Relaxed surfaces of Hf4ZrN6 (Cmcm)

Miller indices refer to the conventional cell with roughly a = 3.1 Å, b = 10.6 Å, c = 16.0 Å. A slab's termination, or an adsorbate's site, needn't be the most stable one. Unless it was free, the lattice is the bulk crystal's, which may come from another functional.

A (130) slab (32 Hf, 48 N and 8 Zr atoms), relaxed in r2SCAN:
88
Lattice="7.0379 0 0 0 15.9915 0 0 0 24.8644" pbc="T T F"
N 6.181 11.994 7.606
Zr 4.023 11.994 8.004
N 2.181 10.651 8.204
N 2.181 13.337 8.204
Hf 0.032 10.264 8.351
Hf 0.032 13.723 8.351
N 5.038 9.372 8.591
N 5.038 14.615 8.591
Hf 2.918 8.825 8.815
Hf 2.918 15.162 8.815
N 0.814 8.037 8.908
N 0.814 15.95 8.908
Hf 5.763 0.642 9.237
Hf 5.763 7.353 9.237
N 3.643 1.215 9.328
N 3.643 6.781 9.328
Hf 1.647 2.099 9.652
Hf 1.647 5.897 9.652
N 6.484 2.537 9.821
N 6.484 5.459 9.821
N 2.541 3.998 9.999
N 4.162 11.994 9.98
Zr 1.907 11.994 10.108
Zr 4.738 3.998 10.274
N 0.092 10.666 10.416
N 0.092 13.321 10.416
Hf 5.03 10.199 10.662
Hf 5.03 13.788 10.662
N 2.95 9.382 10.82
N 2.95 14.605 10.82
Hf 0.857 8.695 11.131
Hf 0.857 15.292 11.131
N 5.762 8.024 11.227
N 5.762 15.963 11.227
Hf 3.675 0.716 11.499
Hf 3.675 7.28 11.499
N 1.641 1.504 11.607
N 1.641 6.492 11.607
Hf 6.606 2.179 11.947
Hf 6.606 5.816 11.947
N 4.438 2.671 12.069
N 4.438 5.325 12.069
N 2.098 11.994 12.284
Zr 2.554 3.998 12.445
Zr 6.938 11.994 12.42
N 0.357 3.998 12.581
N 5.054 10.667 12.796
N 5.054 13.321 12.796
Hf 2.887 10.175 12.917
Hf 2.887 13.812 12.917
N 0.814 9.499 13.258
N 0.814 14.488 13.258
Hf 5.817 8.712 13.366
Hf 5.817 15.275 13.366
N 3.731 0.028 13.637
N 3.731 7.968 13.637
Hf 1.598 0.699 13.733
Hf 1.598 7.297 13.733
N 6.543 1.386 14.045
N 6.543 6.609 14.045
Hf 4.463 2.203 14.202
Hf 4.463 5.792 14.202
N 2.363 2.671 14.448
N 2.363 5.325 14.448
Zr 4.755 11.994 14.591
Zr 0.548 3.998 14.757
N 5.331 3.998 14.885
N 6.952 11.994 14.865
N 3.008 10.532 15.043
N 3.008 13.455 15.043
Hf 0.808 10.095 15.212
Hf 0.808 13.892 15.212
N 5.85 9.21 15.537
N 5.85 14.777 15.537
Hf 3.73 8.638 15.627
Hf 3.73 15.349 15.627
N 1.64 0.041 15.956
Hf 6.575 0.829 16.049
Hf 6.575 7.167 16.049
N 1.64 7.954 15.956
N 4.454 1.377 16.273
N 4.454 6.619 16.273
Hf 2.423 2.268 16.514
Hf 2.423 5.728 16.514
N 0.274 2.655 16.661
N 0.274 5.341 16.661
Zr 5.47 3.998 16.86
N 3.312 3.998 17.259

A (130) slab with CO added as an adsorbate (1 C, 32 Hf, 48 N, 1 O and 8 Zr atoms), relaxed in r2SCAN with the first 58 atoms held:
90
Lattice="7.0379 0 0 0 15.9915 0 0 0 24.8644" pbc="T T F"
N 6.181 11.994 6.356
Zr 4.023 11.994 6.754
N 2.181 10.651 6.954
N 2.181 13.337 6.954
Hf 0.032 10.264 7.101
Hf 0.032 13.723 7.101
N 5.038 9.372 7.341
N 5.038 14.615 7.341
Hf 2.918 8.825 7.565
Hf 2.918 15.162 7.565
N 0.814 8.037 7.658
N 0.814 15.95 7.658
Hf 5.763 0.642 7.987
Hf 5.763 7.353 7.987
N 3.643 1.215 8.078
N 3.643 6.781 8.078
Hf 1.647 2.099 8.402
Hf 1.647 5.897 8.402
N 6.484 2.537 8.571
N 6.484 5.459 8.571
N 2.541 3.998 8.749
N 4.162 11.994 8.73
Zr 1.907 11.994 8.858
Zr 4.738 3.998 9.024
N 0.092 10.666 9.166
N 0.092 13.321 9.166
Hf 5.03 10.199 9.412
Hf 5.03 13.788 9.412
N 2.95 9.382 9.57
N 2.95 14.605 9.57
Hf 0.857 8.695 9.881
Hf 0.857 15.292 9.881
N 5.762 8.024 9.977
N 5.762 15.963 9.977
Hf 3.675 0.716 10.249
Hf 3.675 7.28 10.249
N 1.641 1.504 10.357
N 1.641 6.492 10.357
Hf 6.606 2.179 10.697
Hf 6.606 5.816 10.697
N 4.438 2.671 10.819
N 4.438 5.325 10.819
N 2.098 11.994 11.034
Zr 2.554 3.998 11.195
Zr 6.938 11.994 11.17
N 0.357 3.998 11.331
N 5.054 10.667 11.546
N 5.054 13.321 11.546
Hf 2.887 10.175 11.667
Hf 2.887 13.812 11.667
N 0.814 9.499 12.008
N 0.814 14.488 12.008
Hf 5.817 8.712 12.116
Hf 5.817 15.275 12.116
N 3.731 0.028 12.387
N 3.731 7.968 12.387
Hf 1.598 0.699 12.483
Hf 1.598 7.297 12.483
N 6.537 1.397 12.809
N 6.545 6.599 12.805
Hf 4.458 2.253 13.003
Hf 4.501 5.734 12.985
N 2.352 2.651 13.227
N 2.365 5.32 13.207
Zr 4.751 11.993 13.338
Zr 0.565 3.966 13.5
N 6.955 11.993 13.607
N 5.343 3.994 13.758
N 3.008 10.547 13.788
N 2.997 13.43 13.782
Hf 0.815 10.106 13.959
Hf 0.813 13.889 13.96
N 5.859 9.222 14.288
N 5.846 14.758 14.283
Hf 3.747 8.657 14.366
Hf 3.745 15.316 14.366
N 1.631 0.033 14.728
N 1.654 7.945 14.713
Hf 6.519 0.805 14.795
Hf 6.552 7.197 14.794
N 4.428 1.292 14.969
N 4.457 6.685 15.017
Hf 2.397 5.859 15.21
Hf 2.352 2.057 15.313
N 0.279 2.634 15.433
N 0.313 5.374 15.469
Zr 5.744 4.031 15.805
N 3.237 4.105 16.043
C 3.568 3.142 16.89
O 4.705 3.266 17.541

A (130) slab with CO added as an adsorbate (1 C, 32 Hf, 48 N, 1 O and 8 Zr atoms), relaxed in r2SCAN with the first 58 atoms held:
90
Lattice="7.0379 0 0 0 15.9915 0 0 0 24.8644" pbc="T T F"
N 6.181 11.994 6.356
Zr 4.023 11.994 6.754
N 2.181 10.651 6.954
N 2.181 13.337 6.954
Hf 0.032 10.264 7.101
Hf 0.032 13.723 7.101
N 5.038 9.372 7.341
N 5.038 14.615 7.341
Hf 2.918 8.825 7.565
Hf 2.918 15.162 7.565
N 0.814 8.037 7.658
N 0.814 15.95 7.658
Hf 5.763 0.642 7.987
Hf 5.763 7.353 7.987
N 3.643 1.215 8.078
N 3.643 6.781 8.078
Hf 1.647 2.099 8.402
Hf 1.647 5.897 8.402
N 6.484 2.537 8.571
N 6.484 5.459 8.571
N 2.541 3.998 8.749
N 4.162 11.994 8.73
Zr 1.907 11.994 8.858
Zr 4.738 3.998 9.024
N 0.092 10.666 9.166
N 0.092 13.321 9.166
Hf 5.03 10.199 9.412
Hf 5.03 13.788 9.412
N 2.95 9.382 9.57
N 2.95 14.605 9.57
Hf 0.857 8.695 9.881
Hf 0.857 15.292 9.881
N 5.762 8.024 9.977
N 5.762 15.963 9.977
Hf 3.675 0.716 10.249
Hf 3.675 7.28 10.249
N 1.641 1.504 10.357
N 1.641 6.492 10.357
Hf 6.606 2.179 10.697
Hf 6.606 5.816 10.697
N 4.438 2.671 10.819
N 4.438 5.325 10.819
N 2.098 11.994 11.034
Zr 2.554 3.998 11.195
Zr 6.938 11.994 11.17
N 0.357 3.998 11.331
N 5.054 10.667 11.546
N 5.054 13.321 11.546
Hf 2.887 10.175 11.667
Hf 2.887 13.812 11.667
N 0.814 9.499 12.008
N 0.814 14.488 12.008
Hf 5.817 8.712 12.116
Hf 5.817 15.275 12.116
N 3.731 0.028 12.387
N 3.731 7.968 12.387
Hf 1.598 0.699 12.483
Hf 1.598 7.297 12.483
N 6.548 1.391 12.8
N 6.527 6.611 12.8
Hf 4.5 2.244 12.968
Hf 4.438 5.752 13
N 2.368 2.676 13.204
N 2.345 5.35 13.23
Zr 4.751 11.993 13.339
Zr 0.571 4.034 13.506
N 6.957 11.993 13.606
N 5.344 4 13.72
N 2.993 10.556 13.782
N 3.012 13.443 13.79
Hf 0.812 10.097 13.961
Hf 0.816 13.882 13.959
N 5.841 9.232 14.281
N 5.863 14.765 14.288
Hf 3.746 8.67 14.367
Hf 3.753 15.332 14.368
N 1.664 0.056 14.711
N 1.627 7.952 14.733
Hf 6.564 0.806 14.795
Hf 6.511 7.184 14.792
N 4.471 1.321 15.026
N 4.422 6.7 14.957
Hf 2.408 2.15 15.209
N 0.263 5.358 15.408
Hf 2.333 5.961 15.366
N 0.325 2.62 15.462
Zr 5.678 3.948 15.747
N 3.314 3.898 16.036
C 3.822 4.713 16.97
O 3.058 5.7 17.365

A (130) slab (32 Hf, 48 N and 8 Zr atoms), relaxed in HSE06+D4 with the first 58 atoms held:
88
Lattice="7.0379 0 0 0 15.9915 0 0 0 24.8644" pbc="T T F"
N 6.181 11.994 6.356
Zr 4.023 11.994 6.754
N 2.181 10.651 6.954
N 2.181 13.337 6.954
Hf 0.032 10.264 7.101
Hf 0.032 13.723 7.101
N 5.038 9.372 7.341
N 5.038 14.615 7.341
Hf 2.918 8.825 7.565
Hf 2.918 15.162 7.565
N 0.814 8.037 7.658
N 0.814 15.95 7.658
Hf 5.763 0.642 7.987
Hf 5.763 7.353 7.987
N 3.643 1.215 8.078
N 3.643 6.781 8.078
Hf 1.647 2.099 8.402
Hf 1.647 5.897 8.402
N 6.484 2.537 8.571
N 6.484 5.459 8.571
N 2.541 3.998 8.749
N 4.162 11.994 8.73
Zr 1.907 11.994 8.858
Zr 4.738 3.998 9.024
N 0.092 10.666 9.166
N 0.092 13.321 9.166
Hf 5.03 10.199 9.412
Hf 5.03 13.788 9.412
N 2.95 9.382 9.57
N 2.95 14.605 9.57
Hf 0.857 8.695 9.881
Hf 0.857 15.292 9.881
N 5.762 8.024 9.977
N 5.762 15.963 9.977
Hf 3.675 0.716 10.249
Hf 3.675 7.28 10.249
N 1.641 1.504 10.357
N 1.641 6.492 10.357
Hf 6.606 2.179 10.697
Hf 6.606 5.816 10.697
N 4.438 2.671 10.819
N 4.438 5.325 10.819
N 2.098 11.994 11.034
Zr 2.554 3.998 11.195
Zr 6.938 11.994 11.17
N 0.357 3.998 11.331
N 5.054 10.667 11.546
N 5.054 13.321 11.546
Hf 2.887 10.175 11.667
Hf 2.887 13.812 11.667
N 0.814 9.499 12.008
N 0.814 14.488 12.008
Hf 5.817 8.712 12.116
Hf 5.817 15.275 12.116
N 3.731 0.028 12.387
N 3.731 7.968 12.387
Hf 1.598 0.699 12.483
Hf 1.598 7.297 12.483
N 6.536 1.377 12.775
N 6.536 6.619 12.775
Hf 4.465 2.21 12.935
Hf 4.465 5.785 12.935
N 2.367 2.678 13.173
N 2.367 5.318 13.173
Zr 4.756 11.994 13.313
Zr 0.56 3.998 13.478
N 5.349 3.998 13.604
N 6.937 11.994 13.596
N 3.016 10.532 13.785
N 3.016 13.456 13.785
Hf 0.806 10.093 13.95
Hf 0.806 13.894 13.95
N 5.856 9.199 14.277
N 5.856 14.788 14.277
Hf 3.728 8.634 14.368
Hf 3.728 15.353 14.368
N 1.648 0.053 14.701
N 1.648 7.943 14.701
Hf 6.575 0.835 14.778
Hf 6.575 7.161 14.778
N 4.457 1.379 14.998
N 4.457 6.617 14.998
Hf 2.425 2.272 15.232
Hf 2.425 5.724 15.232
N 0.275 2.664 15.368
N 0.275 5.331 15.368
Zr 5.483 3.998 15.564
N 3.333 3.998 15.965

A (130) slab with CO added as an adsorbate (1 C, 32 Hf, 48 N, 1 O and 8 Zr atoms), relaxed in HSE06+D4 with the first 58 atoms held:
90
Lattice="7.0379 0 0 0 15.9915 0 0 0 24.8644" pbc="T T F"
N 6.181 11.994 6.356
Zr 4.023 11.994 6.754
N 2.181 10.651 6.954
N 2.181 13.337 6.954
Hf 0.032 10.264 7.101
Hf 0.032 13.723 7.101
N 5.038 9.372 7.341
N 5.038 14.615 7.341
Hf 2.918 8.825 7.565
Hf 2.918 15.162 7.565
N 0.814 8.037 7.658
N 0.814 15.95 7.658
Hf 5.763 0.642 7.987
Hf 5.763 7.353 7.987
N 3.643 1.215 8.078
N 3.643 6.781 8.078
Hf 1.647 2.099 8.402
Hf 1.647 5.897 8.402
N 6.484 2.537 8.571
N 6.484 5.459 8.571
N 2.541 3.998 8.749
N 4.162 11.994 8.73
Zr 1.907 11.994 8.858
Zr 4.738 3.998 9.024
N 0.092 10.666 9.166
N 0.092 13.321 9.166
Hf 5.03 10.199 9.412
Hf 5.03 13.788 9.412
N 2.95 9.382 9.57
N 2.95 14.605 9.57
Hf 0.857 8.695 9.881
Hf 0.857 15.292 9.881
N 5.762 8.024 9.977
N 5.762 15.963 9.977
Hf 3.675 0.716 10.249
Hf 3.675 7.28 10.249
N 1.641 1.504 10.357
N 1.641 6.492 10.357
Hf 6.606 2.179 10.697
Hf 6.606 5.816 10.697
N 4.438 2.671 10.819
N 4.438 5.325 10.819
N 2.098 11.994 11.034
Zr 2.554 3.998 11.195
Zr 6.938 11.994 11.17
N 0.357 3.998 11.331
N 5.054 10.667 11.546
N 5.054 13.321 11.546
Hf 2.887 10.175 11.667
Hf 2.887 13.812 11.667
N 0.814 9.499 12.008
N 0.814 14.488 12.008
Hf 5.817 8.712 12.116
Hf 5.817 15.275 12.116
N 3.731 0.028 12.387
N 3.731 7.968 12.387
Hf 1.598 0.699 12.483
Hf 1.598 7.297 12.483
N 6.528 1.376 12.786
N 6.536 6.62 12.782
Hf 4.461 2.259 12.986
Hf 4.502 5.728 12.968
N 2.358 2.657 13.202
N 2.371 5.316 13.18
Zr 4.755 11.995 13.308
Zr 0.585 3.969 13.474
N 6.938 11.993 13.588
N 5.364 3.994 13.72
N 3.011 10.546 13.778
N 3.002 13.433 13.773
Hf 0.816 10.107 13.946
Hf 0.814 13.888 13.948
N 5.864 9.211 14.276
N 5.853 14.769 14.273
Hf 3.746 8.657 14.359
Hf 3.743 15.32 14.358
N 1.636 0.039 14.718
N 1.659 7.94 14.708
Hf 6.52 0.808 14.775
Hf 6.553 7.194 14.773
N 4.431 1.293 14.943
N 4.458 6.686 14.993
Hf 2.399 5.857 15.18
Hf 2.355 2.068 15.284
N 0.284 2.642 15.384
N 0.316 5.364 15.417
Zr 5.759 4.025 15.75
N 3.255 4.098 15.985
C 3.586 3.153 16.841
O 4.718 3.284 17.483
